Relaxed structures: Cmcm HfSi2(010) on Pnma SrY2O4(001)

8 cells of HfSi2(010) on 3 of SrY2O4(001), with [10-1] along [100]; the film is strained by −0.9% and −2.7% in the plane and +1.8% along its normal. The learned potential PET-MAD placed the film on the substrate, for up to three pairs of terminations. DFT then relaxed up to 6 Å on each side of the interface, with the rest of the substrate held and the rest of the film rigid, and the same atoms of each slab alone.

The interface (32 Hf, 96 O, 64 Si, 24 Sr and 48 Y atoms), relaxed in r2SCAN+rVV10:
264
Lattice="0 10.0304 0 -10.2114 0 0 0 0 50.4" pbc="T T F"
O -9.359 9.714 6.698
O -5.955 9.714 6.698
O -2.551 9.714 6.698
O -7.659 2.806 7.285
O -4.255 2.806 7.285
O -0.851 2.806 7.285
Sr -9.362 7.52 7.452
Sr -5.958 7.52 7.452
Sr -2.554 7.52 7.452
Y -7.658 0.623 7.626
Y -4.254 0.623 7.626
Y -0.85 0.623 7.626
Y -9.36 3.994 7.837
Y -5.956 3.994 7.837
Y -2.553 3.994 7.837
O -7.663 5.667 7.933
O -4.259 5.667 7.933
O -0.855 5.667 7.933
O -7.659 8.536 8.955
O -4.256 8.536 8.955
O -0.852 8.536 8.955
O -9.361 1.187 9.32
O -5.958 1.187 9.32
O -2.554 1.187 9.32
O -9.361 4.256 9.983
O -5.958 4.256 9.983
O -2.554 4.256 9.983
Y -7.66 5.8 10.38
Y -4.256 5.8 10.38
Y -0.852 5.8 10.38
Y -9.36 9.237 10.39
Y -5.956 9.237 10.39
Y -2.552 9.237 10.39
Sr -7.659 2.4 10.773
Sr -4.255 2.4 10.773
Sr -0.851 2.4 10.773
O -9.362 7.079 11.183
O -5.958 7.079 11.183
O -2.554 7.079 11.183
O -7.659 9.882 11.624
O -4.255 9.882 11.624
O -0.851 9.882 11.624
O -7.659 4.866 12.422
O -4.255 4.866 12.422
O -0.851 4.866 12.422
O -9.361 2.122 12.908
O -5.957 2.122 12.908
O -2.553 2.122 12.908
Sr -7.659 7.5 13.213
Sr -4.255 7.5 13.213
Sr -0.851 7.5 13.213
Y -7.659 0.778 13.666
Y -4.255 0.778 13.666
Y -0.851 0.778 13.666
Y -9.361 4.243 13.681
Y -5.957 4.243 13.681
Y -2.553 4.243 13.681
O -9.361 9.28 14.073
O -5.957 9.28 14.073
O -2.553 9.28 14.073
O -9.361 6.284 14.763
O -5.957 6.284 14.763
O -2.553 6.284 14.763
O -7.659 3.746 15.228
O -4.255 3.746 15.228
O -0.851 3.746 15.228
O -7.659 0.751 15.918
O -4.255 0.751 15.918
O -0.851 0.751 15.918
Y -7.659 5.788 16.31
Y -4.255 5.788 16.31
Y -0.851 5.788 16.31
Y -9.361 9.252 16.325
Y -5.957 9.252 16.325
Y -2.553 9.252 16.325
Sr -9.361 2.53 16.779
Sr -5.957 2.53 16.779
Sr -2.553 2.53 16.779
O -7.659 7.908 17.083
O -4.255 7.908 17.083
O -0.851 7.908 17.083
O -9.361 5.164 17.569
O -5.957 5.164 17.569
O -2.553 5.164 17.569
O -9.361 0.149 18.367
O -5.957 0.149 18.367
O -2.553 0.149 18.367
O -7.659 2.893 18.852
O -4.255 2.893 18.852
O -0.851 2.893 18.852
Sr -9.361 7.545 19.157
Sr -5.957 7.545 19.157
Sr -2.553 7.545 19.157
Y -7.659 0.772 19.625
Y -4.255 0.772 19.625
Y -0.851 0.772 19.625
Y -9.361 4.237 19.611
Y -5.957 4.237 19.611
Y -2.553 4.237 19.611
O -7.659 5.766 20.017
O -4.255 5.766 20.017
O -0.851 5.766 20.017
O -7.659 8.762 20.707
O -4.255 8.762 20.707
O -0.851 8.762 20.707
O -9.361 1.269 21.172
O -5.957 1.269 21.172
O -2.553 1.269 21.172
O -9.361 4.264 21.862
O -5.957 4.264 21.862
O -2.553 4.264 21.862
Y -7.659 5.794 22.269
Y -4.255 5.794 22.269
Y -0.851 5.794 22.269
Y -9.361 9.258 22.255
Y -5.957 9.258 22.255
Y -2.553 9.258 22.255
Sr -7.659 2.485 22.723
Sr -4.255 2.485 22.723
Sr -0.851 2.485 22.723
O -9.361 7.137 23.027
O -5.957 7.137 23.027
O -2.553 7.137 23.027
O -7.659 9.882 23.513
O -4.255 9.882 23.513
O -0.851 9.882 23.513
O -7.685 4.825 24.267
O -4.224 4.824 24.269
O -0.852 4.837 24.293
O -9.375 2.092 24.801
O -5.957 2.084 24.754
O -2.541 2.09 24.797
Sr -7.665 7.537 25.172
Sr -4.252 7.531 25.172
Sr -0.85 7.458 25.273
Y -5.955 4.206 25.443
Y -0.851 0.731 25.534
Y -7.665 0.77 25.541
Y -4.252 0.77 25.54
Y -9.366 4.213 25.513
Y -2.544 4.205 25.521
O -5.959 9.313 25.929
O -2.558 9.281 25.949
O -9.359 9.287 25.958
O -5.948 6.125 26.558
O -9.394 6.082 26.705
O -2.518 6.083 26.71
O -7.634 3.723 27.034
O -4.275 3.712 27.036
O -0.855 3.754 27.169
O -7.659 0.804 27.822
O -4.254 0.794 27.828
O -0.854 0.774 27.818
Y -7.619 5.808 28.043
Y -4.279 5.79 28.047
O -7.659 7.931 28.045
O -4.276 7.919 28.039
O -0.849 7.867 28.088
Y -9.371 9.205 28.198
Y -5.963 9.226 28.16
Y -2.554 9.18 28.175
Y -0.844 5.744 28.284
Sr -9.349 2.528 28.475
Sr -5.958 2.541 28.45
Sr -2.558 2.495 28.508
O -9.037 4.948 29.527
O -5.956 4.933 29.482
O -2.87 4.859 29.529
Si -8.665 4.933 31.176
Si -5.945 4.93 31.156
Si -3.217 4.903 31.173
Si -0.78 2.506 31.347
Si -0.817 7.473 31.326
Si -5.994 7.577 31.31
Si -3.294 7.591 31.296
Si -8.473 9.978 31.295
Si -5.933 9.999 31.311
Si -3.354 10.005 31.339
Si -0.825 9.996 31.289
Si -8.45 2.396 31.436
Si -8.469 7.509 31.409
Si -5.908 2.397 31.517
Si -3.411 2.412 31.517
Si -0.829 5.002 31.66
Hf -4.636 6.221 33.266
Hf -7.208 3.734 33.448
Hf -9.765 1.212 33.508
Hf -7.203 8.746 33.533
Hf -2.091 8.723 33.528
Hf -4.652 1.192 33.588
Hf -2.101 3.696 33.556
Hf -9.733 6.243 33.564
Si -4.654 3.734 34.246
Si -7.168 6.236 34.237
Si -2.107 6.21 34.24
Si -4.651 8.695 34.233
Si -7.214 1.224 34.271
Si -2.099 1.193 34.278
Si -9.747 3.726 34.26
Si -9.752 8.746 34.263
Si -8.477 2.471 35.837
Si -3.374 2.466 35.837
Si -5.922 4.973 35.827
Si -0.822 4.971 35.832
Si -8.475 7.478 35.825
Si -3.382 7.465 35.816
Si -5.927 9.976 35.834
Si -0.82 9.979 35.844
Hf -5.927 2.461 36.629
Hf -0.821 2.461 36.629
Hf -8.479 4.969 36.629
Hf -3.374 4.969 36.629
Hf -5.927 7.476 36.629
Hf -0.821 7.476 36.629
Hf -8.479 9.984 36.629
Hf -3.374 9.984 36.629
Si -9.756 1.206 38.75
Si -7.202 1.206 38.748
Si -4.651 1.206 38.75
Si -2.096 1.206 38.748
Si -9.755 3.714 38.748
Si -7.204 3.713 38.75
Si -4.649 3.714 38.748
Si -2.098 3.713 38.75
Si -9.756 6.221 38.75
Si -7.202 6.221 38.748
Si -4.651 6.221 38.75
Si -2.096 6.221 38.748
Si -9.755 8.729 38.748
Si -7.204 8.728 38.75
Si -4.649 8.729 38.748
Si -2.098 8.728 38.75
Hf -8.481 2.459 40.84
Hf -3.375 2.459 40.84
Hf -5.928 4.967 40.84
Hf -0.822 4.967 40.84
Hf -8.481 7.474 40.84
Hf -3.375 7.474 40.84
Hf -5.928 9.982 40.84
Hf -0.822 9.982 40.84
Si -5.927 2.458 41.717
Si -0.822 2.458 41.717
Si -8.48 4.966 41.717
Si -3.374 4.966 41.717
Si -5.927 7.473 41.717
Si -0.822 7.473 41.717
Si -8.48 9.981 41.717
Si -3.374 9.981 41.717
Si -9.76 1.205 43.484
Si -4.655 1.205 43.484
Si -7.207 3.713 43.484
Si -2.102 3.713 43.484
Si -9.76 6.22 43.484
Si -4.655 6.22 43.484
Si -7.207 8.728 43.484
Si -2.102 8.728 43.484
Hf -7.206 1.206 43.744
Hf -2.1 1.206 43.744
Hf -9.759 3.713 43.744
Hf -4.653 3.713 43.744
Hf -7.206 6.221 43.744
Hf -2.1 6.221 43.744
Hf -9.759 8.728 43.744
Hf -4.653 8.728 43.744

The strained slab of Cmcm HfSi2(010) alone (32 Hf and 64 Si atoms), relaxed in r2SCAN+rVV10:
96
Lattice="0 10.0304 0 -10.2114 0 0 0 0 25.6" pbc="T T F"
Si -8.475 2.422 6.573
Si -5.923 2.422 6.57
Si -3.37 2.422 6.573
Si -0.817 2.422 6.57
Si -8.476 4.93 6.57
Si -5.923 4.93 6.573
Si -3.37 4.93 6.57
Si -0.817 4.93 6.573
Si -8.475 7.437 6.573
Si -5.923 7.438 6.57
Si -3.37 7.437 6.573
Si -0.817 7.438 6.57
Si -8.476 9.945 6.57
Si -5.923 9.945 6.573
Si -3.37 9.945 6.57
Si -0.817 9.945 6.573
Hf -9.752 1.168 8.798
Hf -4.646 1.168 8.798
Hf -7.199 3.676 8.798
Hf -2.094 3.676 8.798
Hf -9.752 6.183 8.798
Hf -4.646 6.183 8.798
Hf -7.199 8.691 8.798
Hf -2.094 8.691 8.798
Si -7.199 1.168 9.461
Si -2.093 1.168 9.461
Si -9.752 3.676 9.461
Si -4.646 3.676 9.461
Si -7.199 6.183 9.461
Si -2.093 6.183 9.461
Si -9.752 8.691 9.461
Si -4.646 8.691 9.461
Si -8.476 2.422 11.058
Si -3.37 2.422 11.058
Si -5.923 4.93 11.058
Si -0.817 4.93 11.058
Si -8.476 7.438 11.058
Si -3.37 7.438 11.058
Si -5.923 9.945 11.058
Si -0.817 9.945 11.058
Hf -5.923 2.422 11.868
Hf -0.817 2.422 11.868
Hf -8.476 4.93 11.868
Hf -3.37 4.93 11.868
Hf -5.923 7.438 11.868
Hf -0.817 7.438 11.868
Hf -8.476 9.945 11.868
Hf -3.37 9.945 11.868
Si -9.753 1.167 13.989
Si -7.199 1.167 13.988
Si -4.647 1.167 13.989
Si -2.093 1.167 13.988
Si -9.751 3.675 13.988
Si -7.2 3.675 13.989
Si -4.646 3.675 13.988
Si -2.094 3.675 13.989
Si -9.753 6.182 13.989
Si -7.199 6.183 13.988
Si -4.647 6.182 13.989
Si -2.093 6.183 13.988
Si -9.751 8.69 13.988
Si -7.2 8.69 13.989
Si -4.646 8.69 13.988
Si -2.094 8.69 13.989
Hf -8.477 2.42 16.08
Hf -3.371 2.42 16.08
Hf -5.924 4.928 16.08
Hf -0.818 4.928 16.08
Hf -8.477 7.436 16.08
Hf -3.371 7.436 16.08
Hf -5.924 9.943 16.08
Hf -0.818 9.943 16.08
Si -5.924 2.419 16.957
Si -0.818 2.419 16.957
Si -8.477 4.927 16.957
Si -3.371 4.927 16.957
Si -5.924 7.434 16.957
Si -0.818 7.434 16.957
Si -8.477 9.942 16.957
Si -3.371 9.942 16.957
Si -9.757 1.167 18.723
Si -4.651 1.167 18.723
Si -7.204 3.674 18.723
Si -2.098 3.674 18.723
Si -9.757 6.182 18.723
Si -4.651 6.182 18.723
Si -7.204 8.689 18.723
Si -2.098 8.689 18.723
Hf -7.202 1.167 18.983
Hf -2.096 1.167 18.983
Hf -9.755 3.675 18.983
Hf -4.649 3.675 18.983
Hf -7.202 6.182 18.983
Hf -2.096 6.182 18.983
Hf -9.755 8.69 18.983
Hf -4.649 8.69 18.983
